Relaxed structures: Au3Ru on amorphous Al2O3

The learned potential PET-MAD made the oxide and the electrode by melting and quenching. DFT then relaxed the atoms toward forces of 0.1 eV/Å.

A periodic stack of oxide and electrode (Al58Au56O87Ru19), relaxed in r2SCAN:
220
Lattice="10.5 0 0 0 10.5 0 0 0 28.6031" pbc="T T T"
O 8.882 2.473 0.175
O 0.792 6.765 0.337
O 8.824 8.389 0.349
O 6.406 6.77 0.369
Al 1.568 3.113 0.468
Al 8.442 10.208 0.499
O 4.361 10.274 0.491
O 9.018 5.88 0.567
Al 4.689 1.414 0.746
O 3.362 2.628 0.695
O 0.161 4.051 1.144
Al 5.103 5.842 1.085
O 1.794 9.518 1.086
Al 7.445 7.823 1.27
O 0.969 1.572 1.442
O 3.499 6.475 1.427
O 6.976 9.453 1.534
Al 10.455 5.722 1.716
Al 9.196 2.401 1.933
O 8.59 0.703 2.009
O 5.848 1.514 2.066
O 7.854 3.536 2.473
O 5.791 5.09 2.472
Al 6.936 0.188 2.78
Al 2.031 9.596 2.797
O 1.137 6.331 2.92
O 7.408 7.098 2.88
Al 2.827 6.613 3.032
Al 7.693 5.251 3.059
Al 1.014 1.388 3.221
Al 6.452 2.708 3.214
O 9.428 5.6 3.328
O 2.716 0.61 3.435
O 10.218 2.587 3.405
O 0.436 10.138 3.498
O 2.78 8.258 3.713
O 3.371 5.29 4.031
O 6.079 9.55 4.053
O 7.224 1.397 4.165
O 5.107 3.239 4.216
Al 5.189 5.038 4.156
Al 6.64 7.867 4.253
Al 0.15 6.255 4.421
O 7.032 4.836 4.676
O 5.312 6.783 4.731
Al 0.073 3.181 5.033
O 1.432 2.066 5.06
Al 0.13 9.607 5.148
Al 2.657 0.852 5.217
O 0.491 7.826 5.21
O 0.858 4.816 5.302
Al 2.461 8.313 5.548
Al 5.371 10.162 5.61
Al 2.639 5.021 5.663
O 7.68 7.966 5.654
O 4.309 1.099 5.765
Al 7.868 1.43 5.812
O 9.052 2.86 5.85
O 1.777 9.93 5.843
Al 4.944 2.779 5.933
O 9.251 10.426 5.868
Al 7.773 4.114 6.14
O 4.235 8.873 6.069
O 2.923 6.715 6.245
O 3.819 4.012 6.39
Al 4.671 7.176 6.358
O 6.823 0.057 6.539
O 6.637 2.765 6.466
Al 8.113 9.364 6.724
O 8.457 5.425 6.964
Al 7.658 6.904 7.214
O 5.912 6.784 7.449
O 8.382 8.282 8.028
Au 3.795 1.831 9.415
Au 1.622 10.278 9.412
Au 9.382 0.479 9.527
Au 1.061 2.545 9.477
Au 8.785 3.216 9.483
Au 6.637 1.25 9.552
Au 5.393 6.792 9.642
Au 10.417 8.03 9.62
Au 4.447 9.631 9.602
Au 0.45 5.237 9.685
Au 6.044 4.019 9.778
Au 3.171 4.556 9.756
Au 8.28 5.825 10.222
Au 2.562 7.496 10.194
Au 7.237 9.109 10.427
Au 2.865 0.248 11.872
Au 9.921 2.44 11.919
Ru 4.571 5.655 11.88
Au 0.034 10.188 11.934
Au 4.549 2.929 11.961
Ru 4.738 8.3 12.015
Au 5.603 0.414 12.121
Au 7.277 2.577 12.198
Au 1.804 5.516 12.189
Ru 6.712 6.877 12.206
Au 9.314 7.699 12.153
Au 1.925 2.733 12.692
Au 9.066 4.912 12.894
Ru 1.946 8.335 12.899
Ru 6.283 4.737 13.359
Ru 6.745 8.948 13.514
Au 8.425 0.551 13.794
Ru 3.874 6.971 13.938
Ru 3.908 9.458 14.112
Au 3.669 4.348 14.234
Ru 1.486 0.022 14.276
Ru 10.231 8.743 14.433
Au 3.881 1.637 14.453
Au 0.592 6.083 14.505
Au 10.368 2.436 14.626
Ru 7.875 6.985 14.562
Au 6.878 2.68 15.21
Ru 5.635 7.882 15.439
Ru 2.032 8.222 15.421
Au 5.896 0.159 15.612
Ru 6.049 5.344 15.59
Au 8.836 4.63 15.698
Ru 8.135 9.139 15.856
Au 1.652 4.01 16.078
Ru 10.161 0.079 16.193
Au 3.55 6.103 16.471
Ru 9.823 7.304 16.476
Au 2.203 1.221 16.724
Au 4.535 3.156 16.79
Au 3.813 9.431 17.005
Ru 7.481 6.88 17.065
Au 7.805 1.103 17.322
Au 10.19 2.608 17.391
Ru 0.927 9.047 17.39
Au 1.254 6.236 17.997
Au 6.423 4.71 18.469
Au 9.172 5.118 18.488
Au 5.215 7.266 18.468
Au 7.054 9.243 18.678
Au 3.619 4.93 18.972
Au 5.909 2.044 19.11
Au 9.482 7.788 19.061
Au 9.538 0.071 19.221
Au 3.185 2.239 19.307
Au 1.018 3.988 19.464
Au 2.807 7.969 19.47
Au 4.552 10.177 19.533
Au 8.506 2.688 19.612
Au 1.738 10.479 19.607
Au 0.272 2.005 21.083
O 2.245 6.093 21.307
O 9.848 7.486 21.308
O 8.174 4.478 21.535
O 5.048 4.5 21.572
O 6.261 1.885 21.853
Al 6.71 5.25 21.916
O 6.886 6.952 21.879
Al 0.787 6.757 21.991
Al 3.627 5.459 22.122
O 7.371 9.284 22.082
Al 8.443 7.88 22.248
Al 9.546 3.94 22.43
Al 6.773 0.369 22.56
Al 5.831 8.239 22.717
Al 5.545 3.159 22.756
O 0.234 5.233 22.888
O 4.261 7.032 22.888
O 5.156 9.937 23.009
O 1.387 7.839 23.296
O 2.97 4.405 23.504
O 6.225 4.691 23.658
O 9.099 7.615 23.928
O 7.59 0.8 23.981
O 4.704 2.232 24.033
O 9.151 3.319 23.954
Al 1.327 4.853 24.231
Al 2.924 7.304 24.174
Al 4.388 0.346 24.265
O 6.468 7.724 24.304
O 2.722 0.916 24.636
Al 3.017 2.826 24.635
Al 5.846 6.093 24.697
Al 8.336 2.088 24.78
Al 0.203 7.658 24.807
O 1.349 3.295 25.038
O 1.539 6.365 25.138
O 3.294 8.848 25.138
O 4.249 6.449 25.386
Al 7.999 7.656 25.384
O 0.43 9.414 25.39
Al 2.045 10.081 25.585
O 5.277 0.444 25.803
O 9.666 1.439 25.816
Al 5.39 2.2 26.015
O 7.106 2.555 26.014
O 8.055 9.367 25.999
O 7.038 6.176 26.066
O 3.905 3.178 26.164
Al 0.218 2.82 26.316
Al 9.583 10.234 26.285
O 9.624 7.31 26.366
Al 4.268 7.884 26.374
Al 6.52 9.99 26.684
O 9.999 4.261 26.882
O 5.658 8.562 27.014
O 2.185 10.281 27.313
O 1.151 2.126 27.647
Al 6.59 5.598 27.626
O 3.15 7.715 27.741
Al 7.322 2.382 27.842
O 7.32 0.516 27.904
O 5.442 2.329 27.942
Al 3.908 3.641 27.879
O 9.961 10.374 28.03
O 7.417 4.186 28.067
O 4.919 5.077 28.102
Al 9.781 7.173 28.1
O 2.377 4.586 28.208
Al 9.195 4.216 28.387
Al 1.014 0.517 28.547
Al 2.413 6.301 28.52
Al 3.09 9.343 28.507

A periodic stack of oxide and electrode (Al58Au56O87Ru19), relaxed in r2SCAN:
220
Lattice="10.5 0 0 0 10.5 0 0 0 28.3324" pbc="T T T"
O 9.518 0.875 0.125
O 6.689 2.399 0.354
O 6.418 7.504 0.45
O 2.036 1.654 0.589
Al 1.763 7.893 0.65
O 1.822 9.77 0.59
O 3.677 7.956 0.834
Al 7.85 1.148 0.911
Al 10.483 9.948 0.948
O 4.663 3.624 1.101
Al 6.477 4.128 1.147
O 10.34 3.135 1.284
Al 0.967 4.613 1.33
O 1.852 6.28 1.448
O 0.171 8.247 1.622
O 9.911 5.396 1.927
Al 2.191 0.559 2.047
O 6.152 5.615 2.247
Al 6.714 7.268 2.196
O 0.46 0.39 2.516
O 8.21 0.722 2.525
O 7.504 3.672 2.492
Al 9.234 3.831 2.462
Al 3.996 8.311 2.521
Al 3.679 3.401 2.552
Al 10 6.995 2.638
O 2.145 4.253 2.753
O 5.709 8.588 2.883
O 3.362 1.699 3.028
O 8.291 7.427 2.981
Al 2.208 5.989 3.136
O 2.986 9.595 3.196
Al 9.611 1.044 3.492
O 3.643 6.883 3.555
O 9.634 2.82 3.865
O 4.638 4 3.931
Al 6.53 4.662 3.852
O 0.757 6.625 3.872
O 8.541 5.274 4.481
Al 5.962 9.345 4.513
O 5.731 0.58 4.61
Al 4.096 1.286 4.59
O 6.272 6.317 4.754
Al 7.994 6.972 4.786
Al 2.835 9.249 5.047
O 9.53 0.298 5.091
O 7.045 3.384 5.085
Al 4.598 6.774 5.129
Al 8.802 3.698 5.195
O 7.387 8.734 5.231
O 4.535 8.584 5.32
O 2.924 0.426 5.58
Al 3.839 3.936 5.649
Al 0.621 6.963 5.639
O 9.481 7.63 5.596
Al 6.411 1.907 5.747
O 1.739 8.25 5.813
O 4.689 2.386 5.928
Al 8.951 9.291 5.884
O 2.272 3.142 6.11
O 3.871 5.573 6.083
O 0.656 5.471 6.447
O 9.721 3.055 6.524
Al 9.501 1.15 6.793
O 7.657 1.403 6.799
Al 2.386 1.498 6.939
Al 0.782 3.853 6.923
O 0.725 1.21 7.304
O 9.234 9.935 7.451
Au 5.242 9.344 8.232
Au 6.292 6.863 8.799
Au 6.826 1.468 8.922
Au 3.873 1.493 8.998
Au 6.894 4.192 9.112
Au 7.903 9.276 9.148
Au 1.766 3.469 9.3
Au 1.043 6.095 9.373
Au 3.686 6.752 9.419
Au 9.602 3.991 9.5
Au 1.03 0.816 9.556
Au 8.866 6.644 9.586
Au 0.37 8.688 9.592
Au 3.159 9.437 9.956
Au 4.339 4.185 10.13
Ru 5.789 10.188 10.673
Au 9.357 10.452 11.207
Au 8.152 2.465 11.295
Ru 5.504 2.016 11.352
Au 6.603 5.749 11.366
Ru 2.976 2.03 11.694
Au 1.921 7.551 11.694
Au 0.35 2.461 11.783
Au 1.982 4.727 11.841
Au 7.537 8.439 11.941
Au 4.725 7.79 12.076
Ru 1.569 10.302 12.056
Au 9.288 6.125 12.359
Ru 4.265 0.034 12.484
Au 4.446 5.098 13.03
Au 6.965 0.506 13.234
Au 10.242 8.693 13.409
Au 6.951 3.618 13.484
Ru 4.537 2.311 13.674
Au 9.776 0.872 13.815
Au 9.765 3.825 13.891
Ru 2.87 8.941 13.913
Ru 2.329 1.015 14.034
Au 1.125 6.293 13.979
Ru 7.018 6.366 13.989
Au 2.353 3.781 14.472
Ru 5.253 8.176 14.723
Ru 7.751 8.747 14.754
Ru 4.709 0.152 14.984
Ru 9.249 6.769 15.084
Ru 3.375 6.618 15.277
Ru 5.443 5.234 15.557
Au 0.923 9.883 15.831
Au 7.93 0.778 15.925
Au 0.48 2.084 15.959
Au 5.839 2.601 16.043
Au 8.08 4.399 16.077
Au 0.341 4.723 16.442
Ru 6.951 7.014 16.414
Ru 3.488 8.958 16.424
Au 3.205 1.659 16.663
Au 1.127 7.322 16.685
Ru 6.088 9.339 16.733
Au 3.206 4.478 17.067
Au 9.08 8.851 17.12
Ru 4.654 6.877 17.421
Au 9.778 0.871 18.227
Au 7.689 2.699 18.323
Au 9.168 6.185 18.253
Au 1.359 2.889 18.598
Au 6.633 5.166 18.628
Au 1.826 0.121 18.718
Au 4.884 2.846 18.715
Au 4.507 10.487 18.705
Au 7.187 0.104 18.838
Au 1.28 5.633 19.074
Au 6.942 7.881 19.065
Au 0.321 8.315 19.204
Au 3.101 8.084 19.255
Au 4.057 5.46 19.591
Al 2.917 0.45 21.234
O 4.254 1.763 21.279
O 7.392 8.368 21.339
O 7.194 0.845 21.462
O 1.814 9.657 21.608
O 9.649 3.299 21.714
O 4.259 4.429 21.676
O 9.611 0.536 21.802
O 1.878 1.91 21.822
Al 8.577 1.97 21.951
Al 8.244 9.788 21.98
O 4.402 9.944 21.973
Al 5.525 0.843 22.074
Al 3.307 3.019 22.145
O 5.146 7.109 22.444
Al 6.977 7.092 22.42
Al 0.362 9.969 22.426
Al 0.667 3.045 22.479
O 6.902 5.251 22.725
O 9.667 8.7 22.7
O 1.895 4.288 22.791
Al 5.1 5.379 22.793
Al 4.251 8.543 22.988
O 7.997 2.49 23.602
O 5.722 1.363 23.72
O 7.834 10.057 23.722
Al 7.835 4.246 23.905
O 3.614 2.841 23.979
O 7.554 7.426 24.039
O 2.856 8.486 24.116
O 0.718 10.379 24.171
O 0.372 2.631 24.256
Al 2.839 4.392 24.266
Al 8.868 8.632 24.319
O 4.392 5.298 24.449
O 5.223 8.938 24.437
Al 7.361 1.045 24.595
O 9.249 4.849 24.784
Al 1.378 8.935 24.953
Al 4.704 1.901 25.103
Al 0.125 1.174 25.218
O 10.38 8.039 25.203
Al 0.153 3.997 25.342
Al 6.49 8.12 25.302
O 6.924 4.344 25.466
Al 3.821 9.407 25.502
O 1.724 4.846 25.553
O 3.64 0.65 25.734
O 8.958 0.8 25.695
O 6.245 1.062 26.038
Al 5.274 4.984 26.033
O 7.909 8.851 26.058
O 6.103 6.705 26.359
O 2.255 9.321 26.434
O 4.697 3.275 26.498
Al 8.414 4.553 26.549
O 1.075 1.389 26.677
O 9.827 3.477 26.847
Al 10.189 7.558 26.885
O 4.98 8.939 26.888
O 8.957 6.318 27.062
Al 8.659 10.199 27.096
Al 2.224 5.478 27.182
O 3.957 5.924 27.192
Al 5.723 0.002 27.345
Al 2.499 0.476 27.44
O 1.274 6.99 27.441
Al 7.35 6.606 27.637
O 9.883 9.064 27.726
Al 4.784 7.428 27.851
O 7.189 4.878 28.004
Al 0.497 2.428 28.108
Al 4.967 2.487 28.093
O 1.588 4.152 28.095
O 4.379 0.821 28.167
O 7.228 10.311 28.219

A periodic stack of oxide and electrode (Al58Au56O87Ru19), relaxed in r2SCAN:
220
Lattice="10.5 0 0 0 10.5 0 0 0 28.6066" pbc="T T T"
O 8.851 8.449 0.089
O 6.445 0.218 0.328
O 0.993 0.838 0.303
O 6.194 7.513 0.384
Al 7.09 9.017 0.396
O 8.663 2.035 0.479
Al 6.889 5.938 0.478
Al 9.874 7.161 0.699
Al 10.184 1.577 1.187
Al 3.865 6.106 1.22
Al 2.509 1.464 1.278
O 5.405 5.072 1.268
O 8.448 6.263 1.466
Al 2.345 8.775 1.488
Al 7.487 0.995 1.689
O 0.867 7.675 1.685
O 3.519 2.797 1.964
O 6.417 2.276 2.196
Al 5.198 3.463 2.234
O 2.593 5.266 2.249
O 3.643 7.695 2.174
O 7.396 9.636 2.188
O 2.664 10.399 2.225
O 1.003 2.191 2.365
O 9.271 0.912 2.583
Al 1.459 6.445 2.916
Al 8.67 5.996 3.141
O 10.418 5.679 3.236
Al 2.789 3.652 3.366
Al 0.047 1.367 3.691
O 4.532 4.199 3.754
Al 7.28 8.944 3.762
O 8.28 4.448 3.872
Al 2.724 0.275 3.958
O 8.474 7.525 4.036
Al 4.002 7.823 3.991
O 5.868 7.929 4.129
O 2.111 7.4 4.248
O 3.083 1.942 4.398
O 1.012 0.083 4.483
Al 10.294 4.404 4.48
O 1.629 4.355 4.619
O 3.755 9.526 4.622
O 10.175 2.647 4.776
O 7.329 10.216 5.096
O 4.26 6.559 5.344
Al 4.759 4.84 5.351
O 5.823 2.415 5.52
Al 7.845 4.352 5.597
Al 9.053 7.196 5.723
Al 4.136 2.16 5.848
O 6.406 5.36 5.825
O 9.366 5.431 5.821
Al 5.909 7.175 5.823
O 10.47 8.178 5.933
Al 7.132 1.427 6.031
Al 1.65 7.446 5.966
Al 0.609 9.865 6.117
O 8.271 2.795 6.4
O 3.673 3.836 6.351
Al 1.957 4.351 6.428
Al 3.82 9.648 6.449
O 7.573 7.777 6.489
Al 10.032 2.304 6.569
O 2.159 9.034 6.638
O 5.292 8.701 6.718
Al 6.924 9.42 6.705
O 10.13 0.594 6.769
O 3.842 0.801 6.854
O 1.811 6.019 6.873
O 0.753 3.36 7.152
O 7.034 0.436 7.472
Au 5.318 6.006 8.755
Au 8.054 6.21 8.877
Au 2.576 6.195 9.111
Au 10.396 7.84 9.348
Au 10.485 4.995 9.354
Au 4.04 0.848 9.509
Au 7.062 0.96 9.585
Au 4.32 8.512 9.564
Au 9.759 0.024 9.668
Au 6.928 3.77 9.684
Au 4.151 3.6 9.804
Au 1.842 9.732 10.119
Au 1.588 2.963 10.266
Au 7.674 8.627 10.387
Au 9.291 2.668 10.507
Ru 6.583 6.106 11.234
Ru 4.189 6.131 11.268
Ru 9.273 6.396 11.351
Au 5.629 10.089 11.542
Au 1.457 6.698 11.726
Au 0.599 1.004 11.974
Ru 6.879 2.009 11.96
Au 3.584 1.8 12.075
Ru 5.523 3.884 12.218
Au 3.372 8.641 12.199
Au 10.091 8.853 12.22
Ru 0.133 4.309 12.384
Ru 2.806 4.423 12.43
Ru 8.067 4.87 12.929
Ru 7.7 7.436 13.048
Ru 8.819 2.352 13.273
Au 7.856 10.176 13.306
Ru 5.796 5.829 13.794
Ru 9.892 6.302 13.825
Ru 3.585 6.453 13.801
Au 2.715 0.052 14.024
Au 5.423 0.982 14.125
Au 5.483 8.633 14.115
Au 1.457 2.531 14.154
Ru 4.196 3.516 14.302
Au 1.39 8.081 14.397
Au 10.351 0.16 14.497
Ru 1.543 5.227 14.457
Ru 6.725 3.517 14.637
Ru 9.676 4.04 14.914
Ru 7.839 5.766 15.283
Au 8.819 8.441 15.449
Au 7.956 1.224 15.756
Au 3.494 8.791 16.126
Au 5.264 5.263 16.461
Au 2.665 0.92 16.622
Au 2.433 3.634 16.593
Au 6.403 7.742 16.646
Au 5.677 10.384 16.631
Au 10.449 2 16.663
Au 5.244 2.564 16.736
Au 10.252 6.112 16.677
Au 2.636 6.315 16.68
Ru 8.169 3.8 16.821
Au 0.654 9.239 16.763
Au 7.285 0.73 18.771
Au 9.993 0.035 18.871
Au 1.017 4.807 19
Au 8.669 5.617 19.041
Au 0.296 7.577 19.035
Au 5.146 8.936 19.007
Au 2.411 9.64 18.959
Au 4.445 1.224 19.071
Au 1.687 2.041 19.066
Au 6.616 3.476 19.124
Au 3.843 4.046 19.093
Au 5.913 6.211 19.092
Au 8.007 8.468 19.095
Au 9.364 2.811 19.193
Au 3.112 6.815 19.29
Al 8.884 9.765 21.351
O 0.069 8.88 21.553
O 3.327 6.741 21.699
O 7.532 0.435 21.781
O 9.879 0.71 21.844
Al 8.59 1.984 21.832
O 4.147 3.84 21.915
O 2.807 9.869 21.874
O 5.017 1.266 22.02
O 1.727 1.681 22.032
O 7.265 3.195 22.031
O 6.991 5.892 22.128
O 5.491 8.753 22.101
Al 0.959 10.372 22.141
Al 3.697 8.349 22.26
Al 3.317 1.032 22.363
Al 5.563 2.984 22.372
O 9.624 3.31 22.48
Al 3.29 5.198 22.549
O 8.296 8.432 22.505
Al 6.061 10.411 22.543
Al 6.755 7.514 22.593
Al 9.908 7.646 22.606
O 9.654 5.913 22.685
Al 0.822 2.996 22.83
Al 8.21 4.725 22.767
O 1.603 4.63 22.983
Al 0.458 5.674 23.888
O 0.638 7.439 23.896
O 1.086 10.054 23.896
O 3.441 8.118 23.997
O 3.367 1.14 24.14
O 5.626 2.923 24.157
O 3.99 5.438 24.191
O 6.307 7.485 24.348
O 5.928 10.496 24.294
O 0.841 2.412 24.5
O 7.993 4.894 24.552
Al 1.806 8.509 24.745
Al 1.797 0.814 24.922
Al 4.599 7 24.946
Al 4.9 1.483 25.005
Al 4.942 4.239 25.162
Al 7.198 6.224 25.306
O 0.284 5.071 25.54
Al 5.857 9.521 25.845
O 4.084 2.954 26.009
Al 0.545 3.26 26.048
O 5.649 5.645 25.965
O 2.33 9.727 26.015
O 2.098 7.159 26.105
O 8.604 6.926 26.208
O 4.682 8.219 26.309
O 5.053 0.482 26.484
O 1.558 1.554 26.585
O 10.318 9.547 26.746
Al 9.342 5.33 26.777
O 7.273 9.254 26.817
O 9.495 3.441 26.879
Al 8.884 8.613 26.896
Al 3.137 8.18 27.147
Al 2.903 2.599 27.189
O 1.853 4.023 27.221
Al 1.688 5.836 27.253
Al 1.248 10.298 27.408
O 6.409 2.648 27.558
Al 8.01 3.148 27.844
O 7.848 4.962 27.925
Al 5.444 1.293 27.98
O 0.045 6.116 28.009
O 3.08 6.511 28.283
O 3.649 1.605 28.433
O 2.38 9.161 28.41

A periodic stack of oxide and electrode (Al58Au56O87Ru19), relaxed in r2SCAN:
220
Lattice="10.5 0 0 0 10.5 0 0 0 28.0758" pbc="T T T"
O 8.173 2.858 0.082
O 9.118 5.447 0.072
O 8.442 0.115 0.215
Al 5.102 4.835 0.441
Al 7.89 6.692 0.64
O 5.527 3.051 0.657
O 6.112 6.217 0.71
O 3.387 4.959 0.919
O 4.823 0.371 1.035
O 3.987 8.188 1.024
Al 2.31 7.254 1.145
Al 3.116 9.819 1.244
Al 1.007 1.756 1.347
O 0.855 6.026 1.263
Al 7.124 2.907 1.54
O 7.252 8.236 1.564
O 1.815 3.181 1.846
O 1.621 8.814 1.777
Al 8.76 0.343 1.892
Al 5.541 7.741 1.876
O 2.403 0.798 1.963
O 7.234 1.23 2.34
O 8.605 6.367 2.325
O 10.098 1.443 2.369
Al 2.348 4.791 2.459
O 9.464 9.414 2.541
Al 5.63 0.45 2.609
O 6.969 4.171 2.679
Al 10.299 5.968 2.705
O 2.807 6.514 2.751
Al 8.434 8.073 2.926
Al 2.998 2.182 3.068
O 5.492 9.268 3.072
O 5.428 6.704 3.406
Al 0.779 8.857 3.413
O 3.547 3.865 3.48
O 4.607 1.447 3.639
O 0.821 4.897 3.65
Al 6.709 5.457 3.826
O 10.189 7.412 3.816
Al 0.107 1.254 4.064
Al 3.588 7.11 4.232
O 1.752 1.834 4.295
O 2.354 8.501 4.318
O 7.677 8.074 4.547
O 0.246 10.095 4.619
Al 6.04 8.836 4.728
O 9.262 1.925 4.97
Al 4.143 4.295 5.091
O 8.124 5.519 5.06
O 6.354 0.029 5.278
O 5.823 4.741 5.254
O 3.025 5.682 5.327
Al 1.301 5.049 5.36
Al 9.165 7.022 5.377
Al 5.006 1.412 5.451
O 4.516 8.236 5.474
Al 7.788 1.061 5.769
Al 3.007 9.249 5.791
O 6.599 2.369 5.892
O 3.501 0.422 6
Al 2.272 1.913 6.032
O 3.863 2.808 5.972
Al 7.347 4.049 6.021
O 0.217 6.172 6.124
O 1.158 3.505 6.194
Al 10.409 9.989 6.417
Al 10.125 2.587 6.499
O 9.642 8.307 6.55
O 0.754 1.147 6.733
O 1.571 8.951 6.84
O 8.837 0.296 6.904
O 8.762 3.566 6.958
Al 0.59 7.485 7.264
Au 5.229 9.77 9.137
Au 6.668 4.836 9.223
Au 1.799 6.278 9.234
Au 8.061 10.401 9.152
Au 3.176 1.342 9.273
Au 5.901 2.095 9.35
Au 8.771 2.828 9.313
Au 3.948 4.191 9.274
Au 9.52 5.584 9.312
Au 4.678 6.987 9.307
Au 7.437 7.541 9.342
Au 1.127 3.494 9.419
Au 2.476 8.994 9.374
Au 0.421 0.644 9.507
Au 10.175 8.305 9.609
Au 6.79 9.281 11.441
Au 7.682 1.605 11.529
Ru 4.681 0.637 11.622
Au 3.046 2.934 11.628
Au 3.476 5.911 11.627
Au 8.573 4.36 11.748
Ru 3.969 8.712 11.722
Ru 2.139 10.497 11.742
Au 0.044 2.263 11.824
Au 0.753 5.226 11.818
Au 9.672 9.881 11.899
Au 6.476 6.156 11.98
Ru 9.107 7.162 12.033
Ru 1.312 8.081 11.971
Au 5.88 2.126 13.548
Ru 5.3 9.834 13.637
Ru 3.361 1.109 13.692
Ru 7.8 8.387 13.708
Au 4.505 4.463 13.787
Ru 2.75 9.185 13.775
Au 1.825 3.526 13.948
Au 4.894 7.22 13.921
Au 0.612 0.535 14.004
Au 8.149 0.529 14.011
Ru 7.279 4.394 14.131
Ru 9.622 5.7 14.085
Au 2.131 6.443 14.141
Ru 10.39 8.049 14.069
Au 9.564 2.896 14.381
Ru 7.378 6.708 15.177
Au 4.217 2.464 15.96
Au 7.192 2.331 16.123
Au 6.759 9.791 16.09
Au 3.983 10.104 16.117
Ru 0.227 6.558 16.168
Au 1.359 9.06 16.198
Ru 8.629 4.806 16.262
Ru 5.997 4.876 16.261
Au 3.295 5.144 16.3
Au 1.596 1.391 16.382
Au 0.78 3.986 16.352
Au 9.427 0.282 16.45
Ru 8.986 8.082 16.522
Au 4.936 7.493 16.6
Ru 7.281 6.519 17.686
Au 1.794 5.959 18.498
Ru 9.466 6.205 18.542
Au 3.105 8.36 18.531
Au 2.921 0.601 18.686
Au 7.852 1.284 18.74
Au 5.15 2.433 18.703
Au 2.465 3.297 18.669
Au 10.083 3.475 18.727
Au 7.414 3.992 18.661
Au 0.349 8.511 18.742
Au 5.54 10.247 18.711
Au 0.136 0.8 18.821
Au 4.721 5.157 18.82
Au 8.103 8.998 18.923
Au 5.629 7.657 19.461
O 9.693 5.88 20.509
O 0.385 0.365 21.123
O 3.242 0.234 21.238
Al 0.091 7.164 21.375
O 8.158 1.532 21.638
Al 9.348 4.508 21.555
O 1.624 8.12 21.555
Al 1.734 9.903 21.577
Al 9.84 1.458 21.918
O 0.007 3.174 21.855
O 7.657 4.21 21.892
O 5.281 2.693 22.01
Al 3.873 1.577 22.091
O 1.204 5.762 22.183
O 9.423 8.073 22.245
Al 7.017 2.611 22.309
O 2.913 3.071 22.44
O 6.621 7.068 22.37
Al 1.44 3.999 22.554
Al 2.46 6.979 22.772
O 3.759 5.664 22.894
Al 4.449 4.011 23.013
O 3.933 8.103 22.972
Al 7.901 8.211 23.041
O 9.346 5.383 23.161
Al 7.557 5.645 23.151
Al 5.133 6.788 23.372
O 1.889 10.098 23.378
O 4.374 0.701 23.645
O 6.003 4.914 23.646
O 7.333 9.707 23.601
O 9.816 0.89 23.657
Al 3.576 9.625 23.741
O 6.954 1.953 24.061
Al 8.118 0.579 24.215
O 1.071 4.249 24.251
Al 0.162 5.84 24.298
O 7.898 7.046 24.44
O 1.469 7.167 24.403
Al 0.75 0.325 24.489
O 4.594 3.319 24.707
Al 5.312 1.722 24.757
O 5.311 6.685 25.196
O 1.397 1.739 25.387
Al 5.452 4.842 25.441
O 3.491 9.002 25.397
Al 0.628 3.356 25.678
O 10.024 5.595 25.909
Al 6.946 7.081 25.917
Al 1.86 8.227 25.854
O 0.954 9.792 25.91
O 8.398 0.322 25.957
O 9.455 2.951 26.08
O 7.069 5.091 26.259
O 5.126 0.956 26.368
O 6.122 8.96 26.621
Al 4.545 9.694 26.643
Al 1.788 0.784 26.874
Al 8.591 4.356 26.856
O 4.428 4.606 26.873
O 1.286 4.276 27.083
Al 7.763 9.493 27.09
Al 9.058 1.526 27.226
O 8.132 7.717 27.181
O 1.662 7.215 27.326
O 3.01 2.211 27.548
Al 0.351 5.843 27.524
O 2.995 10.128 27.549
Al 2.898 3.978 27.587
O 0.367 1.322 27.845
Al 4.652 1.693 27.947
